Relaxed structures: P63/mmc La(0001) on I4/mmm Sr4As2O(101)

14 cells of La(0001) on 4 of Sr4As2O(101), with [5-4-10] along [010]; the film is strained by −1.1% and −2.5% in the plane and +2.4% along its normal. The learned potential PET-MAD placed the film on the substrate, for up to three pairs of terminations. DFT then relaxed up to 6 Å on each side of the interface, with the rest of the substrate held and the rest of the film rigid, and the same atoms of each slab alone.

The interface (As40La56O20Sr80), relaxed in r2SCAN+rVV10:
196
Lattice="-9.6777 0 0 0 -17.0051 0 0 0 48" pbc="T T F"
Sr -7.264 -10.311 7.37
Sr -2.425 -10.311 7.37
Sr -4.844 -1.808 7.37
Sr -0.005 -1.808 7.37
O -4.843 -9.693 7.553
O -0.004 -9.693 7.553
O -7.263 -1.19 7.553
O -2.424 -1.19 7.553
Sr -7.264 -16.055 8.634
Sr -2.425 -16.055 8.634
Sr -4.844 -7.552 8.634
Sr -0.005 -7.552 8.634
As -7.259 -12.968 9.258
As -2.42 -12.968 9.258
As -4.839 -4.466 9.258
As 0 -4.466 9.258
Sr -4.84 -10.999 9.629
Sr -0.001 -10.999 9.629
Sr -7.26 -2.497 9.629
Sr -2.421 -2.497 9.629
As -7.262 -8.685 10.348
As -2.423 -8.685 10.348
As -4.843 -0.183 10.348
As -0.004 -0.183 10.348
Sr -4.838 -14.178 11.302
Sr 0 -14.178 11.302
Sr -7.258 -5.675 11.302
Sr -2.419 -5.675 11.302
Sr -7.259 -11.445 12.053
O -4.839 -11.411 12.058
Sr -2.42 -11.445 12.053
O 0 -11.411 12.058
O -7.258 -2.908 12.058
Sr -4.84 -2.942 12.053
O -2.419 -2.908 12.058
Sr -0.001 -2.942 12.053
Sr -4.839 -8.79 12.839
Sr 0 -8.79 12.839
Sr -7.258 -0.287 12.839
Sr -2.419 -0.287 12.839
As -7.258 -14.309 13.724
As -2.419 -14.309 13.724
As -4.839 -5.807 13.724
As 0 -5.807 13.724
Sr -4.839 -12.186 14.355
Sr 0 -12.186 14.355
Sr -7.258 -3.683 14.355
Sr -2.419 -3.683 14.355
As -7.258 -10.063 14.985
As -2.419 -10.063 14.985
As -4.839 -1.56 14.985
As 0 -1.56 14.985
Sr -4.839 -15.582 15.87
Sr 0 -15.582 15.87
Sr -7.258 -7.08 15.87
Sr -2.419 -7.08 15.87
Sr -7.258 -12.874 16.674
O -4.839 -12.874 16.674
Sr -2.419 -12.874 16.674
O 0 -12.874 16.674
O -7.258 -4.372 16.674
Sr -4.839 -4.372 16.674
O -2.419 -4.372 16.674
Sr 0 -4.372 16.674
Sr -4.839 -10.167 17.478
Sr 0 -10.167 17.478
Sr -7.258 -1.664 17.478
Sr -2.419 -1.664 17.478
As -7.258 -15.686 18.363
As -2.419 -15.686 18.363
As -4.839 -7.184 18.363
As 0 -7.184 18.363
Sr -4.839 -13.563 18.994
Sr 0 -13.563 18.994
Sr -7.258 -5.06 18.994
Sr -2.419 -5.06 18.994
As -7.258 -11.44 19.624
As -2.419 -11.44 19.624
As -4.839 -2.937 19.624
As 0 -2.937 19.624
Sr -4.839 -16.959 20.509
Sr 0 -16.959 20.509
Sr -7.258 -8.456 20.509
Sr -2.419 -8.456 20.509
Sr -7.258 -14.251 21.313
O -4.839 -14.251 21.313
Sr -2.419 -14.251 21.313
O 0 -14.251 21.313
O -7.258 -5.749 21.313
Sr -4.839 -5.749 21.313
O -2.419 -5.749 21.313
Sr 0 -5.749 21.313
Sr -4.839 -11.544 22.117
Sr 0 -11.544 22.117
Sr -7.258 -3.041 22.117
Sr -2.419 -3.041 22.117
As -4.839 -8.56 23.002
As 0 -8.56 23.002
As -7.258 -0.058 23.002
As -2.419 -0.058 23.002
Sr -4.839 -14.94 23.632
Sr 0 -14.94 23.632
Sr -7.258 -6.437 23.632
Sr -2.419 -6.437 23.632
As -2.423 -12.801 24.198
As -7.251 -12.799 24.261
As -4.842 -4.313 24.273
As -0.006 -4.3 24.264
Sr -7.293 -9.799 25.035
Sr -2.42 -9.821 25.076
Sr -9.612 -1.281 25.112
Sr -4.882 -1.277 25.101
Sr -2.391 -15.73 25.97
O -4.811 -15.539 26.034
Sr -4.853 -7.183 26.038
Sr -0.018 -7.09 25.954
O -7.278 -7.007 26.038
Sr -7.238 -15.584 26.069
O -9.659 -15.476 26.067
O -2.433 -6.938 26.06
Sr -0.111 -12.951 26.465
Sr -4.713 -12.937 26.625
Sr -7.249 -4.479 26.552
Sr -2.436 -4.418 26.612
As -0.013 -9.884 27.255
As -7.252 -1.42 27.322
As -2.443 -1.422 27.611
As -4.765 -9.916 27.654
Sr -7.38 -7.743 28.423
Sr -2.382 -7.674 28.402
Sr -4.707 -16.166 28.464
Sr -9.674 -16.039 28.623
As -2.41 -14.013 28.631
Sr -7.401 -11.125 28.897
As -4.937 -5.803 28.94
As -7.08 -14.126 29.023
Sr -5.021 -2.727 29.033
Sr -9.533 -2.563 29.045
As -0.011 -5.635 29.09
Sr -2.091 -11.119 29.216
La -5.09 -12.627 31.309
La -4.631 -8.633 31.257
La -7.083 -5.66 31.44
La -2.478 -14.663 31.624
La -8.786 -13.381 31.599
La -0.529 -7.551 31.638
La -3.382 -5.222 31.569
La -2.777 -1.192 31.636
La -6.34 -16.005 31.753
La -0.17 -4.102 32.057
La -7.574 -9.822 32.383
La -6.485 -2.469 32.434
La -9.396 -0.127 32.533
La -1.783 -10.989 32.775
La -5.168 -6.706 34.603
La -3.737 -16.432 34.718
La -6.467 -13.863 34.721
La -4.197 -3.088 34.793
La -5.548 -10.306 34.914
La -8.471 -7.797 34.944
La -0.244 -14.999 34.961
La -3.097 -12.748 34.996
La -2.325 -8.862 35.02
La -1.033 -1.891 34.992
La -9.082 -11.587 35.08
La -1.529 -5.549 35.071
La -7.858 -4.215 35.086
La -7.041 -0.463 35.119
La -5.772 -15.899 37.975
La -2.316 -14.684 37.975
La -8.537 -13.47 37.975
La -5.081 -12.255 37.975
La -1.625 -11.04 37.975
La -7.846 -9.826 37.975
La -4.39 -8.611 37.975
La -0.933 -7.397 37.975
La -7.155 -6.182 37.975
La -3.699 -4.967 37.975
La -0.242 -3.752 37.975
La -6.463 -2.538 37.975
La -3.007 -1.323 37.975
La -9.229 -0.109 37.975
La -1.636 -16.712 40.803
La -7.857 -15.498 40.803
La -4.401 -14.283 40.803
La -0.944 -13.068 40.803
La -7.166 -11.854 40.803
La -3.709 -10.639 40.803
La -0.253 -9.424 40.803
La -6.474 -8.21 40.803
La -3.018 -6.995 40.803
La -9.239 -5.78 40.803
La -5.783 -4.566 40.803
La -2.327 -3.351 40.803
La -8.548 -2.136 40.803
La -5.092 -0.922 40.803

The strained slab of P63/mmc La(0001) alone (La56), relaxed in r2SCAN+rVV10:
56
Lattice="-9.6777 0 0 0 -17.0051 0 0 0 22.4" pbc="T T F"
La -9.261 -16.965 6.911
La -5.815 -15.801 6.891
La -2.326 -14.536 6.896
La -8.561 -13.389 6.889
La -5.113 -12.098 6.896
La -1.665 -10.94 6.89
La -7.864 -9.672 6.914
La -4.42 -8.524 6.901
La -0.949 -7.237 6.88
La -7.194 -6.085 6.887
La -3.724 -4.816 6.923
La -0.281 -3.653 6.899
La -6.47 -2.385 6.882
La -3.032 -1.237 6.879
La -3.676 -16.273 9.7
La -6.446 -13.832 9.729
La -9.211 -11.417 9.707
La -2.291 -8.971 9.716
La -5.074 -6.553 9.721
La -7.823 -4.117 9.708
La -0.927 -1.688 9.731
La -0.236 -15.037 9.771
La -3.013 -12.617 9.77
La -5.765 -10.19 9.768
La -8.541 -7.749 9.775
La -1.618 -5.334 9.763
La -4.387 -2.886 9.775
La -7.156 -0.475 9.764
La -5.809 -15.792 12.795
La -2.353 -14.577 12.795
La -8.574 -13.363 12.795
La -5.118 -12.148 12.795
La -1.661 -10.933 12.795
La -7.883 -9.719 12.795
La -4.426 -8.504 12.795
La -0.97 -7.29 12.795
La -7.192 -6.075 12.795
La -3.735 -4.86 12.795
La -0.279 -3.646 12.795
La -6.5 -2.431 12.795
La -3.044 -1.216 12.795
La -9.265 -0.002 12.795
La -1.672 -16.605 15.623
La -7.894 -15.39 15.623
La -4.437 -14.176 15.623
La -0.981 -12.961 15.623
La -7.203 -11.746 15.623
La -3.746 -10.532 15.623
La -0.29 -9.317 15.623
La -6.511 -8.103 15.623
La -3.055 -6.888 15.623
La -9.276 -5.673 15.623
La -5.82 -4.459 15.623
La -2.364 -3.244 15.623
La -8.585 -2.029 15.623
La -5.129 -0.815 15.623

The interface (As40La56O20Sr80), relaxed in r2SCAN+rVV10:
196
Lattice="-9.6777 0 0 0 -17.0051 0 0 0 46.08" pbc="T T F"
Sr -7.275 -15.913 6.718
Sr -2.436 -15.913 6.718
Sr -4.855 -7.41 6.718
Sr -0.017 -7.41 6.718
As -7.258 -13.131 7.422
As -2.419 -13.131 7.422
Sr -4.838 -11.178 7.427
Sr 0.001 -11.178 7.427
As -4.838 -4.629 7.422
As 0.001 -4.629 7.422
Sr -7.257 -2.676 7.427
Sr -2.419 -2.676 7.427
As -7.27 -8.751 8.201
As -2.431 -8.751 8.201
As -4.851 -0.249 8.201
As -0.012 -0.249 8.201
Sr -4.842 -14.252 9.359
Sr -0.003 -14.252 9.359
Sr -7.261 -5.749 9.359
Sr -2.422 -5.749 9.359
O -4.84 -11.417 9.922
O -0.002 -11.417 9.922
O -7.26 -2.915 9.922
O -2.421 -2.915 9.922
Sr -7.259 -11.475 9.98
Sr -2.421 -11.475 9.98
Sr -4.84 -2.972 9.98
Sr -0.001 -2.972 9.98
Sr -4.842 -8.875 10.743
Sr -0.003 -8.875 10.743
Sr -7.261 -0.373 10.743
Sr -2.422 -0.373 10.743
As -7.258 -14.309 11.671
As -2.419 -14.309 11.671
As -4.839 -5.807 11.671
As 0 -5.807 11.671
Sr -4.839 -12.186 12.301
Sr 0 -12.186 12.301
Sr -7.258 -3.683 12.301
Sr -2.419 -3.683 12.301
As -7.258 -10.063 12.931
As -2.419 -10.063 12.931
As -4.839 -1.56 12.931
As 0 -1.56 12.931
Sr -4.839 -15.582 13.817
Sr 0 -15.582 13.817
Sr -7.258 -7.08 13.817
Sr -2.419 -7.08 13.817
Sr -7.258 -12.874 14.62
O -4.839 -12.874 14.62
Sr -2.419 -12.874 14.62
O 0 -12.874 14.62
O -7.258 -4.372 14.62
Sr -4.839 -4.372 14.62
O -2.419 -4.372 14.62
Sr 0 -4.372 14.62
Sr -4.839 -10.167 15.424
Sr 0 -10.167 15.424
Sr -7.258 -1.664 15.424
Sr -2.419 -1.664 15.424
As -7.258 -15.686 16.309
As -2.419 -15.686 16.309
As -4.839 -7.184 16.309
As 0 -7.184 16.309
Sr -4.839 -13.563 16.94
Sr 0 -13.563 16.94
Sr -7.258 -5.06 16.94
Sr -2.419 -5.06 16.94
As -7.258 -11.44 17.57
As -2.419 -11.44 17.57
As -4.839 -2.937 17.57
As 0 -2.937 17.57
Sr -4.839 -16.959 18.455
Sr 0 -16.959 18.455
Sr -7.258 -8.456 18.455
Sr -2.419 -8.456 18.455
Sr -7.258 -14.251 19.259
O -4.839 -14.251 19.259
Sr -2.419 -14.251 19.259
O 0 -14.251 19.259
O -7.258 -5.749 19.259
Sr -4.839 -5.749 19.259
O -2.419 -5.749 19.259
Sr 0 -5.749 19.259
Sr -4.839 -11.544 20.063
Sr 0 -11.544 20.063
Sr -7.258 -3.041 20.063
Sr -2.419 -3.041 20.063
As -4.839 -8.56 20.948
As 0 -8.56 20.948
As -7.258 -0.058 20.948
As -2.419 -0.058 20.948
Sr -4.839 -14.94 21.578
Sr 0 -14.94 21.578
Sr -7.258 -6.437 21.578
Sr -2.419 -6.437 21.578
As -7.258 -12.817 22.209
As -2.419 -12.817 22.209
As -4.839 -4.314 22.209
As 0 -4.314 22.209
Sr -7.258 -9.833 23.094
Sr -2.419 -9.833 23.094
Sr -4.839 -1.331 23.094
Sr 0 -1.331 23.094
Sr -7.264 -15.655 23.932
O -4.84 -15.584 23.942
Sr -2.416 -15.635 23.918
Sr -4.833 -7.171 23.927
Sr 0 -7.082 23.886
O -7.259 -7.04 23.946
O -0.001 -15.404 24.014
O -2.413 -6.977 23.983
Sr 0.001 -12.886 24.425
Sr -2.456 -4.43 24.56
Sr -4.877 -13 24.671
Sr -7.189 -4.477 24.684
As -4.847 -9.995 25.328
As -7.254 -1.442 25.387
As -0.007 -9.882 25.453
As -2.415 -1.417 25.466
Sr -4.795 -16.322 26.284
Sr -7.354 -7.763 26.265
Sr -0.024 -15.927 26.434
Sr -2.336 -7.609 26.351
As -7.117 -14.235 26.932
As -2.577 -14.19 26.893
As -4.884 -5.877 26.898
As -9.599 -5.689 26.933
Sr -2.259 -11.16 27.229
Sr -0.019 -2.618 27.197
Sr -7.609 -11.266 27.435
Sr -4.646 -2.872 27.643
Sr -4.863 -8.9 28.128
Sr -7.217 -0.288 28.229
O -9.638 -0.443 28.422
O -4.811 -0.516 28.52
Sr -2.404 -0.116 28.464
O -2.508 -8.905 28.561
O -7.223 -8.629 28.639
Sr -0.057 -8.469 28.694
La -4.902 -13.341 29.176
La -6.781 -6.121 29.615
La -3.283 -6.372 30.041
La -1.932 -13.865 30.167
La -0.305 -4.718 30.16
La -7.97 -14.214 30.357
La -5.014 -16.611 30.724
La -2.826 -10.165 30.707
La -9.563 -0.828 30.747
La -6.817 -9.733 30.787
La -6.674 -3.1 31.188
La -9.485 -11.582 31.257
La -3.031 -2.827 31.357
La -0.166 -7.736 32.079
La -2.356 -16.034 33.284
La -5.866 -14.36 33.435
La -3.27 -12.278 33.37
La -4.117 -8.369 33.37
La -7.303 -7.008 33.531
La -8.37 -3.835 33.516
La -4.646 -4.78 33.614
La -8.288 -16.97 33.652
La -6.723 -10.907 33.742
La -9.549 -13.624 33.78
La -1.588 -5.791 33.826
La -5.343 -1.312 33.856
La -0.587 -9.91 34.036
La -1.625 -2.241 34.02
La -4.719 -16.258 36.757
La -8.175 -15.043 36.757
La -1.954 -13.829 36.757
La -5.41 -12.614 36.757
La -8.866 -11.399 36.757
La -2.645 -10.185 36.757
La -6.101 -8.97 36.757
La -9.558 -7.755 36.757
La -3.336 -6.541 36.757
La -6.793 -5.326 36.757
La -0.571 -4.111 36.757
La -4.027 -2.897 36.757
La -7.484 -1.682 36.757
La -1.262 -0.468 36.757
La -6.803 -16.659 39.585
La -0.582 -15.445 39.585
La -4.038 -14.23 39.585
La -7.495 -13.015 39.585
La -1.273 -11.801 39.585
La -4.73 -10.586 39.585
La -8.186 -9.371 39.585
La -1.965 -8.157 39.585
La -5.421 -6.942 39.585
La -8.877 -5.728 39.585
La -2.656 -4.513 39.585
La -6.112 -3.298 39.585
La -9.569 -2.084 39.585
La -3.347 -0.869 39.585
